Relaxed crystal structures

Bi4V2O11 (P21/c), relaxed in r2SCAN+U:
{"group": "P2_1/c", "cell": {"a": 8.016, "b": 11.343, "c": 5.701, "beta": 108.52}, "sites": [["Bi", "4e", 0.339, 0.1256, 0.8875], ["Bi", "4e", 0.3386, 0.6267, 0.9814], ["V", "4e", 0.0184, 0.1141, 0.2244], ["O", "2a", 0, 0, 0], ["O", "4e", 0.1134, 0.2258, 0.1285], ["O", "4e", 0.1634, 0.0551, 0.4837], ["O", "4e", 0.1885, 0.6522, 0.2741], ["O", "4e", 0.4922, 0.2465, 0.7409], ["O", "4e", 0.4946, 0.0058, 0.2468]]}
